Relaxed structures from a DFT study of the 180° domain wall on (10-10) in wurtzite Al0.583In0.417N

They can include metastable forms and reference structures, such as a clean host or a free molecule. Learned potentials proposed many of the starting structures, and made any amorphous part.

The alloy with the wall at one place (Al63In45N108), relaxed in r2SCAN+rVV10:
216
Lattice="10.5777 0 0 0 9.8279 0 -0.1561 1.6184 25.5734" pbc="T T T"
N 2.97 2.428 0.778
N 2.815 8.73 0.846
N 8.095 8.853 0.777
N 8.136 2.548 0.923
Al 4.859 2.405 0.968
Al 10.052 2.489 0.999
N 8.313 5.528 1.013
Al 10.221 5.617 1.037
In 10.259 8.808 1.002
Al 4.757 8.885 0.974
Al 4.829 5.644 1.084
N 2.943 5.782 1.113
N 5.282 0.719 1.724
In 2.236 0.734 1.761
In 7.434 0.733 1.782
N 0.101 0.911 1.761
N 0.045 4.018 1.94
In 2.162 4.004 1.865
N 5.539 4.024 1.892
Al 7.499 4.058 1.852
In 7.462 7.228 1.926
Al 2.264 7.283 1.946
N 5.321 7.286 1.919
N 0.323 7.082 2.085
Al 4.926 4.074 3.749
N 8.114 4.2 3.668
N 2.689 0.576 3.834
In 4.848 0.652 3.81
In 10.136 0.675 3.812
N 3.06 4.008 3.771
Al 10.016 4.092 3.757
Al 4.852 7.23 3.78
N 2.932 7.427 3.756
N 7.998 0.53 3.873
N 8.226 7.229 3.941
Al 10.13 7.186 3.87
N 5.646 8.685 4.635
In 7.501 2.438 4.716
N 5.373 2.521 4.668
N 0.044 2.561 4.657
N 5.525 5.648 4.729
In 2.193 5.657 4.734
Al 7.494 5.66 4.747
Al 2.143 8.87 4.71
In 2.187 2.387 4.781
N 0.031 5.593 4.768
N 0.242 8.707 4.8
Al 7.524 8.769 4.758
N 2.726 9.05 6.491
Al 4.957 5.594 6.644
N 8.112 5.598 6.601
Al 10.028 5.634 6.601
N 8.198 8.691 6.556
In 4.849 8.8 6.609
Al 10.12 8.788 6.599
In 4.755 2.488 6.719
N 8.099 2.571 6.734
N 3.053 5.432 6.705
In 10.207 2.42 6.756
N 2.581 2.356 6.908
N 0.037 7.206 7.418
N 5.496 0.717 7.492
In 7.65 0.682 7.507
In 2.227 7.235 7.475
Al 7.544 7.164 7.521
N 0.159 0.487 7.6
Al 2.103 0.636 7.558
Al 2.116 4.057 7.597
Al 7.514 4.087 7.595
N 0.207 4.262 7.624
N 5.607 7.089 7.595
N 5.611 4.17 7.664
N 2.135 4.051 9.442
N 2.258 10.366 9.449
Al 0.308 0.684 9.525
Al 0.24 4.04 9.527
N 7.666 4.008 9.513
Al 5.744 4.079 9.546
N 7.633 7.11 9.471
Al 5.665 7.17 9.488
In 5.511 0.71 9.585
N 7.66 0.871 9.61
In 0.141 7.23 9.566
N 2.285 7.363 9.551
N 10.192 2.357 10.172
In 2.965 2.356 10.315
N 4.818 8.669 10.309
Al 8.285 2.428 10.377
Al 8.219 5.539 10.448
N 5.168 5.633 10.446
Al 2.893 8.851 10.409
N 5.1 2.588 10.465
In 3.022 5.646 10.461
In 8.255 8.918 10.488
N 10.13 5.46 10.613
N 10.371 9.068 10.607
Al 5.748 2.451 12.234
N 7.545 5.476 12.233
In 0.137 2.379 12.295
N 2.217 2.386 12.261
N 7.746 2.4 12.293
Al 5.644 5.586 12.284
N 2.315 8.762 12.266
In 5.502 8.84 12.345
Al 0.285 5.646 12.395
N 2.168 5.73 12.413
Al 0.372 8.884 12.399
N 7.611 9.058 12.506
N 5.01 0.95 13.073
N 5.102 3.987 13.087
Al 8.265 4.015 13.249
N 4.861 7.03 13.302
Al 2.895 7.221 13.259
In 8.266 7.196 13.266
N 10.391 7.28 13.28
In 2.891 10.553 13.301
Al 8.297 10.62 13.277
In 2.956 4.002 13.35
N 10.166 4.174 13.37
N 10.224 10.384 13.376
N 2.171 7.262 14.999
In 5.669 4.008 15.135
N 7.81 4.02 15.114
Al 5.564 7.186 15.086
Al 0.314 7.268 15.134
In 5.609 10.648 15.112
N 7.735 10.762 15.075
Al 0.199 4.008 15.17
N 7.476 7.066 15.236
Al 0.265 10.573 15.18
N 2.095 3.836 15.317
N 2.158 10.732 15.312
N 4.967 8.778 15.85
N 10.143 2.36 15.955
N 4.905 5.744 16.023
In 8.287 8.9 16.012
Al 8.261 2.444 16.06
Al 8.303 5.589 16.084
N 10.264 5.67 16.093
In 2.839 8.907 16.148
N 10.468 8.907 16.123
Al 2.867 2.385 16.232
In 2.81 5.626 16.195
N 4.771 2.422 16.264
N 7.47 2.518 17.863
N 7.669 5.503 17.858
In 5.446 8.915 17.925
In 0.292 2.37 17.967
Al 5.487 2.397 18.014
Al 0.272 5.64 17.961
In 5.548 5.57 18.013
Al 0.384 8.88 18.012
N 7.543 8.91 17.968
N 2.41 2.38 18.088
N 2.282 8.897 18.244
N 2.195 5.581 18.27
N 10.042 4.154 18.831
N 10.391 7.264 18.775
Al 8.144 4.023 18.868
In 8.25 10.62 18.925
N 4.776 10.699 18.852
Al 2.958 3.954 19.036
N 4.705 7.246 18.958
In 8.27 7.219 18.954
N 10.389 10.377 19.025
Al 2.879 10.583 19.01
N 4.863 3.839 19.069
Al 2.833 7.237 19.08
N 7.458 4.154 20.689
In 0.306 4.017 20.794
N 2.441 3.949 20.86
Al 5.499 3.979 20.86
N 2.411 7.24 20.948
In 0.268 7.261 20.88
In 5.543 7.259 20.899
N 7.573 10.401 20.907
Al 0.346 10.506 20.857
N 2.308 10.585 20.863
In 5.464 10.584 20.86
N 7.723 7.27 21.045
N 10.253 2.216 21.667
N 4.786 5.473 21.727
Al 2.967 2.365 21.813
In 8.132 2.408 21.815
Al 2.915 5.565 21.771
Al 8.2 5.585 21.771
Al 2.832 8.944 21.774
Al 8.288 8.936 21.798
N 4.909 2.509 21.949
N 4.677 8.914 21.854
N 10.197 9.036 21.851
N 10.082 5.598 21.989
N 7.626 5.433 23.544
N 2.156 9.101 23.544
N 2.409 2.351 23.649
N 2.183 5.432 23.552
N 7.641 9.052 23.551
In 0.278 2.395 23.717
Al 0.254 5.605 23.741
In 5.518 5.571 23.717
Al 0.26 8.938 23.652
Al 5.506 2.373 23.797
In 5.527 8.966 23.784
N 7.457 2.375 23.876
Al 2.95 3.949 24.493
In 8.221 7.242 24.48
N 10.075 10.416 24.467
Al 2.875 10.561 24.518
Al 8.177 10.559 24.515
Al 8.152 3.995 24.604
In 2.685 7.291 24.561
N 4.85 3.861 24.679
N 10.08 4.147 24.683
N -0.106 7.288 24.658
N 4.775 10.699 24.68
N 4.91 7.249 24.812

The alloy with the wall at one place (Al63In45N108), relaxed in r2SCAN+rVV10:
216
Lattice="10.5777 0 0 0 9.8279 0 -0.1561 1.6184 25.5734" pbc="T T T"
N 2.977 2.428 0.787
N 8.101 8.851 0.782
N 8.144 2.549 0.928
N 2.822 8.73 0.851
Al 4.867 2.406 0.971
Al 10.059 2.49 1.004
N 8.321 5.529 1.019
Al 10.228 5.617 1.044
In 10.265 8.806 1.01
Al 4.766 8.884 0.976
Al 4.838 5.646 1.086
N 2.951 5.784 1.12
N 5.292 0.718 1.723
In 2.244 0.732 1.768
In 7.443 0.733 1.788
N 0.109 0.911 1.767
N 0.055 4.018 1.947
In 2.172 4.006 1.874
N 5.55 4.026 1.892
Al 7.509 4.059 1.858
In 7.473 7.229 1.938
N 5.332 7.287 1.921
Al 2.272 7.284 1.954
N 0.331 7.08 2.096
Al 4.942 4.076 3.747
N 8.128 4.199 3.672
N 2.698 0.571 3.841
In 4.857 0.649 3.805
In 10.144 0.673 3.818
N 3.075 4.011 3.778
Al 10.026 4.093 3.763
Al 4.862 7.23 3.78
N 2.943 7.432 3.759
N 8.009 0.527 3.878
Al 10.141 7.183 3.885
N 8.24 7.23 3.952
N 5.659 8.685 4.636
In 7.528 2.435 4.729
N 5.398 2.518 4.653
N 0.052 2.564 4.665
N 5.544 5.649 4.731
In 2.211 5.665 4.745
Al 2.151 8.866 4.726
In 2.196 2.387 4.781
N 0.047 5.586 4.788
Al 7.519 5.656 4.76
N 0.247 8.709 4.811
Al 7.539 8.77 4.775
N 2.717 9.039 6.507
Al 4.967 5.598 6.63
N 8.137 5.595 6.612
Al 10.072 5.622 6.626
N 8.194 8.694 6.58
In 4.847 8.799 6.596
Al 10.125 8.794 6.605
In 4.775 2.49 6.687
N 8.119 2.566 6.747
N 3.06 5.461 6.695
In 10.243 2.434 6.761
N 2.584 2.342 6.896
N 0.094 7.211 7.426
N 5.514 0.719 7.503
Al 7.509 7.157 7.543
N 0.164 0.49 7.641
Al 2.093 0.63 7.586
In 7.612 0.69 7.561
Al 2.227 4.051 7.641
Al 7.526 4.084 7.628
N 5.573 7.087 7.638
In 2.225 7.242 7.559
N 5.638 4.172 7.669
N 0.3 4.257 7.731
N 3.095 4.023 9.304
N 8.163 4.024 9.443
Al 4.985 4.079 9.447
N 8.025 7.077 9.372
Al 4.921 7.182 9.445
N 2.694 10.34 9.373
In 4.83 0.721 9.482
Al 10.18 0.706 9.488
Al 10.098 4.033 9.478
In 10.147 7.222 9.496
N 2.984 7.404 9.537
N 8.295 0.881 9.57
N 0.105 2.386 10.215
In 2.23 2.366 10.297
N 5.483 8.727 10.304
Al 7.553 2.441 10.364
N 5.625 2.527 10.355
N 5.526 5.636 10.429
Al 7.483 5.559 10.367
Al 2.168 8.876 10.413
In 7.571 8.903 10.413
In 2.298 5.617 10.457
N 0.234 9.026 10.524
N 0.163 5.451 10.554
N 8.235 5.455 12.129
N 3.132 2.381 12.236
Al 5.029 2.44 12.155
N 7.994 2.407 12.226
N 2.692 8.748 12.233
In 10.119 2.37 12.322
Al 4.938 5.634 12.279
Al 10.125 5.59 12.329
In 4.833 8.803 12.315
N 3.044 5.788 12.447
Al 10.198 8.931 12.367
N 8.307 9.091 12.42
N 5.609 0.854 12.98
N 5.602 4.019 12.995
Al 7.533 3.996 13.118
Al 7.525 10.656 13.138
N 0.103 7.239 13.174
Al 2.106 7.242 13.187
In 7.7 7.207 13.184
In 2.346 4.013 13.335
N 0.148 4.143 13.347
N 5.538 7.082 13.278
In 2.324 10.556 13.264
N 0.155 10.433 13.357
N 7.766 4.037 15.046
N 2.095 7.254 15.045
N 7.661 10.773 15.028
In 5.558 4.022 15.125
Al 5.647 7.208 15.138
In 5.486 10.643 15.123
Al 0.202 3.998 15.23
Al 0.236 7.256 15.158
Al 0.283 10.585 15.235
N 7.566 7.103 15.301
N 2.1 3.834 15.443
N 2.192 10.738 15.399
N 4.949 8.764 15.869
N 10.107 2.356 15.96
Al 8.217 2.453 15.992
N 4.903 5.778 16.019
In 8.282 8.971 15.992
Al 8.299 5.57 16.064
N 10.241 5.65 16.102
N 10.447 8.921 16.126
In 2.816 5.652 16.209
In 2.832 8.879 16.157
Al 2.878 2.386 16.297
N 4.763 2.434 16.285
N 7.465 2.521 17.844
N 7.662 5.491 17.847
In 5.446 8.921 17.944
In 0.278 2.371 17.977
Al 5.5 2.401 18.029
Al 0.268 5.637 17.971
In 5.548 5.569 18.018
Al 0.376 8.881 18.019
N 7.54 8.924 17.96
N 2.396 2.379 18.134
N 2.191 5.586 18.284
N 2.274 8.893 18.255
N 10.039 4.155 18.839
N 10.384 7.263 18.774
Al 8.141 4.019 18.863
In 8.261 7.221 18.928
In 8.244 10.629 18.923
N 4.77 10.706 18.858
N 4.702 7.244 18.962
N 10.383 10.376 19.032
Al 2.872 10.579 19.027
N 4.859 3.843 19.073
Al 2.953 3.958 19.054
Al 2.829 7.238 19.093
N 7.457 4.153 20.688
In 0.305 4.017 20.801
N 2.44 3.952 20.876
Al 5.499 3.981 20.866
In 0.263 7.261 20.88
In 5.546 7.259 20.903
N 7.573 10.404 20.909
Al 0.344 10.506 20.864
N 2.306 10.583 20.878
In 5.464 10.585 20.868
N 2.407 7.241 20.959
N 7.727 7.271 21.033
N 10.253 2.217 21.674
N 4.787 5.476 21.733
Al 2.967 2.366 21.822
In 8.132 2.41 21.819
Al 2.915 5.568 21.782
Al 8.202 5.587 21.768
Al 2.831 8.943 21.784
Al 8.289 8.935 21.795
N 4.678 8.912 21.857
N 10.197 9.036 21.856
N 4.909 2.511 21.954
N 10.083 5.6 21.994
N 7.63 5.435 23.545
N 2.185 5.434 23.563
N 2.158 9.101 23.553
N 7.645 9.051 23.552
In 0.28 2.395 23.723
N 2.412 2.352 23.659
Al 0.257 5.607 23.746
In 5.522 5.572 23.721
Al 0.262 8.938 23.658
Al 5.51 2.374 23.802
In 5.531 8.966 23.786
N 7.461 2.375 23.881
Al 2.953 3.949 24.501
In 8.225 7.243 24.485
N 10.08 10.415 24.474
Al 2.879 10.561 24.525
Al 8.181 10.558 24.519
Al 8.157 3.997 24.608
In 2.689 7.292 24.57
N 4.854 3.862 24.683
N 10.084 4.148 24.688
N -0.102 7.289 24.664
N 4.779 10.699 24.681
N 4.914 7.25 24.815

The alloy with the wall at one place (Al63In45N108), relaxed in r2SCAN+rVV10:
216
Lattice="10.5777 0 0 0 9.8279 0 -0.1561 1.6184 25.5734" pbc="T T T"
N 2.969 2.428 0.78
N 2.815 8.729 0.846
N 8.094 8.852 0.796
N 8.137 2.547 0.941
Al 4.86 2.405 0.962
Al 10.052 2.489 1.012
N 8.317 5.528 1.038
In 10.256 8.805 1.019
Al 4.759 8.882 0.967
Al 4.831 5.645 1.077
Al 10.223 5.617 1.054
N 2.944 5.783 1.113
N 5.284 0.717 1.715
In 2.24 0.731 1.764
In 7.436 0.734 1.799
N 0.105 0.91 1.773
In 2.169 4.006 1.871
N 5.544 4.026 1.887
Al 7.503 4.057 1.868
In 7.466 7.229 1.948
N 5.325 7.285 1.917
N 0.051 4.016 1.954
Al 2.268 7.283 1.951
N 0.328 7.08 2.103
Al 4.941 4.076 3.742
N 8.125 4.197 3.683
N 2.697 0.571 3.837
In 4.855 0.648 3.799
In 10.143 0.674 3.823
N 3.074 4.011 3.774
Al 10.024 4.092 3.769
Al 4.86 7.229 3.777
N 2.942 7.431 3.755
N 8.008 0.528 3.887
Al 10.14 7.182 3.89
N 8.239 7.23 3.961
N 5.399 2.517 4.647
N 5.659 8.684 4.631
In 7.528 2.433 4.743
N 0.051 2.563 4.672
N 5.544 5.649 4.729
In 2.211 5.665 4.741
Al 2.152 8.866 4.722
In 2.195 2.387 4.775
N 0.047 5.585 4.793
Al 7.519 5.655 4.767
N 0.247 8.709 4.815
Al 7.539 8.77 4.782
N 2.723 9.041 6.5
Al 4.972 5.598 6.628
N 8.141 5.595 6.621
Al 10.075 5.622 6.63
N 8.197 8.695 6.588
In 4.852 8.8 6.592
Al 10.128 8.794 6.607
In 4.776 2.493 6.679
N 3.064 5.461 6.69
In 10.249 2.434 6.769
N 8.126 2.565 6.76
N 2.584 2.342 6.891
N 0.101 7.211 7.428
N 5.524 0.724 7.49
N 0.168 0.487 7.647
Al 2.096 0.628 7.58
In 7.622 0.689 7.578
Al 2.232 4.051 7.636
Al 7.533 4.084 7.639
N 5.579 7.087 7.635
In 2.233 7.244 7.552
Al 7.513 7.157 7.552
N 5.645 4.169 7.667
N 0.306 4.262 7.739
N 3.105 4.025 9.293
Al 4.995 4.077 9.442
N 8.03 7.078 9.383
Al 4.934 7.186 9.441
N 2.7 10.334 9.362
In 4.836 0.727 9.464
Al 10.192 0.702 9.495
N 8.171 4.024 9.46
Al 10.105 4.039 9.485
In 10.15 7.222 9.492
N 2.998 7.407 9.527
N 8.307 0.884 9.591
N 0.129 2.388 10.206
In 2.26 2.363 10.29
N 5.506 8.739 10.286
Al 7.555 2.442 10.385
N 5.63 2.524 10.362
In 2.298 5.621 10.437
N 5.54 5.632 10.417
Al 7.499 5.561 10.389
Al 2.178 8.872 10.41
In 7.595 8.903 10.444
N 0.239 9.014 10.54
N 0.161 5.459 10.574
N 3.141 2.369 12.233
Al 5.058 2.441 12.17
N 8.234 5.479 12.166
Al 4.936 5.613 12.24
N 2.706 8.763 12.219
N 7.993 2.412 12.251
In 10.108 2.377 12.281
In 4.848 8.872 12.28
Al 10.134 5.628 12.354
N 3.04 5.751 12.415
Al 10.215 8.894 12.389
N 8.313 9.06 12.46
N 5.639 4.028 13.014
N 5.682 0.878 13.051
Al 7.548 4 13.18
N 5.48 7.099 13.231
Al 2.195 7.241 13.21
In 7.588 7.204 13.242
In 2.226 10.561 13.244
Al 7.584 10.661 13.215
In 2.238 4 13.291
N 0.227 7.238 13.275
N 0.103 4.143 13.366
N 0.117 10.437 13.351
N 2.963 7.261 14.946
In 4.968 3.996 15.033
Al 4.87 7.225 14.986
N 8.217 0.958 15.051
N 8.142 4.012 15.082
Al 10.131 10.583 15.149
In 4.929 10.658 15.06
Al 10.093 4.039 15.167
N 8.35 7.069 15.213
Al 10.201 7.228 15.191
N 2.88 3.827 15.299
N 2.824 10.733 15.271
N 5.44 8.774 15.791
N 0.208 2.39 15.894
N 5.629 5.794 15.878
In 7.64 8.916 15.939
Al 7.547 5.592 16.013
Al 7.572 2.454 16.066
N 0.117 5.615 16.106
In 2.305 5.634 16.144
N 0.041 8.929 16.105
In 2.296 8.902 16.1
Al 2.147 2.376 16.153
N 5.702 2.408 16.187
N 7.587 5.477 17.891
In 5.297 8.922 17.908
Al 5.586 2.391 18.049
N 7.577 2.499 18.023
Al 0.254 5.636 18.016
In 5.425 5.561 17.984
Al 0.312 8.879 18.045
N 7.439 8.891 18.018
In 0.118 2.377 18.053
N 2.301 2.382 18.06
N 2.197 5.577 18.303
N 2.236 8.897 18.261
N 10.343 7.26 18.786
N 4.724 10.736 18.819
Al 8.131 4.052 18.924
N 10.015 4.197 18.894
N 4.647 7.238 18.949
In 8.217 7.196 18.924
N 4.833 3.814 19.041
Al 2.923 3.92 19.008
In 8.216 10.543 18.982
Al 2.823 10.611 18.979
Al 2.789 7.235 19.09
N 10.347 10.356 19.066
N 7.426 4.165 20.728
In 0.301 4.021 20.842
In 5.422 10.582 20.841
N 2.431 3.941 20.853
Al 5.473 3.981 20.855
In 0.225 7.263 20.894
In 5.534 7.258 20.876
Al 0.327 10.503 20.886
N 2.285 10.589 20.858
N 2.37 7.24 20.953
N 7.708 7.268 21.048
N 7.526 10.392 20.959
N 10.227 2.215 21.683
N 4.764 5.479 21.713
Al 2.95 2.363 21.813
In 8.103 2.409 21.826
Al 2.894 5.565 21.764
Al 8.177 5.59 21.794
Al 2.806 8.942 21.768
N 4.653 8.905 21.835
Al 8.26 8.927 21.823
N 4.89 2.508 21.942
N 10.171 9.036 21.873
N 10.059 5.603 22.014
N 2.142 9.101 23.544
N 2.17 5.43 23.552
N 7.61 5.436 23.568
N 7.627 9.043 23.579
In 0.262 2.391 23.734
N 2.394 2.35 23.651
In 5.502 5.571 23.704
Al 0.246 8.935 23.669
Al 5.496 2.371 23.794
Al 0.242 5.607 23.758
In 5.511 8.964 23.766
N 7.445 2.373 23.893
Al 2.939 3.948 24.493
In 8.208 7.239 24.508
N 10.064 10.413 24.485
Al 2.865 10.56 24.518
Al 8.164 10.556 24.533
Al 8.141 3.994 24.621
In 2.676 7.29 24.561
N 4.839 3.861 24.672
N 10.071 4.146 24.696
N -0.113 7.287 24.676
N 4.765 10.695 24.671
N 4.899 7.249 24.804
